Relaxed point defects in Cs2HgSe (Fm-3m)

Each is one defect in a periodic cell, named by the atoms that it adds and removes. Nearby atoms may have rearranged, and its site needn't be the most stable one. Unless it was free, the lattice is the bulk crystal's, which may come from another functional.

One Se vacancy (Cs32Hg16Se15), relaxed in r2SCAN+rVV10:
63
Lattice="-8.4991 8.4991 -8.4991 8.4991 8.4991 -8.4991 8.4991 -8.4991 -8.4991" pbc="T T T"
Cs 6.383 6.383 -19.123
Hg 8.499 4.25 -16.998
Se 4.256 4.256 -16.998
Hg 4.25 8.499 -16.998
Cs 6.374 2.116 -14.882
Cs 10.624 2.116 -14.882
Cs 2.116 6.374 -14.882
Cs 6.383 6.383 -14.873
Cs 2.116 10.624 -14.882
Cs 2.203 2.203 -14.795
Hg 0 0 -12.838
Se 8.499 4.243 -12.756
Se 4.243 8.499 -12.756
Se 4.256 0 -12.742
Hg 8.499 0 -12.749
Se 12.742 0 -12.742
Hg 4.25 4.25 -12.749
Se 0 4.256 -12.742
Hg 0 8.499 -12.749
Se 0 12.742 -12.742
Cs 6.296 6.296 -10.703
Cs 2.116 -2.116 -10.624
Cs 6.383 -2.125 -10.615
Cs 10.615 -2.125 -10.615
Cs -2.116 2.116 -10.624
Cs 2.116 2.116 -10.624
Cs 6.383 2.125 -10.615
Cs 10.615 2.125 -10.615
Cs -2.125 6.383 -10.615
Cs 2.125 6.383 -10.615
Cs -2.125 10.615 -10.615
Cs 2.125 10.615 -10.615
Hg 8.499 -4.339 -8.499
Se 4.243 -4.243 -8.499
Se 0 0 -8.499
Hg 4.25 0 -8.499
Se 8.499 0 -8.499
Se -4.243 4.243 -8.499
Hg 0 4.25 -8.499
Se 4.243 4.243 -8.499
Hg 8.499 4.339 -8.499
Hg -4.339 8.499 -8.499
Se 0 8.499 -8.499
Hg 4.339 8.499 -8.499
Cs 2.116 -2.116 -6.374
Cs 6.383 -2.125 -6.383
Cs -2.116 2.116 -6.374
Cs 2.116 2.116 -6.374
Cs 6.383 2.125 -6.383
Cs -2.125 6.383 -6.383
Cs 2.125 6.383 -6.383
Cs 6.296 -6.296 -6.296
Cs -6.296 6.296 -6.296
Cs 6.296 6.296 -6.296
Se 4.256 0 -4.256
Se 0 4.256 -4.256
Hg 4.25 -4.25 -4.25
Hg 0 0 -4.16
Hg -4.25 4.25 -4.25
Hg 4.25 4.25 -4.25
Cs 2.203 -2.203 -2.203
Cs -2.203 2.203 -2.203
Cs 2.203 2.203 -2.203
